Relaxed crystal structures

Re2Be (I4/mcm), relaxed in r2SCAN:
{"group": "I4/mcm", "cell": {"a": 5.624, "c": 4.57}, "sites": [["Re", "8h", 0.1627, 0.6627, 0], ["Be", "4a", 0, 0, 0.25]]}

Re2Be (I4/mcm), relaxed in revTPSS:
{"group": "I4/mcm", "cell": {"a": 5.602, "c": 4.554}, "sites": [["Re", "8h", 0.1626, 0.6626, 0], ["Be", "4a", 0, 0, 0.25]]}
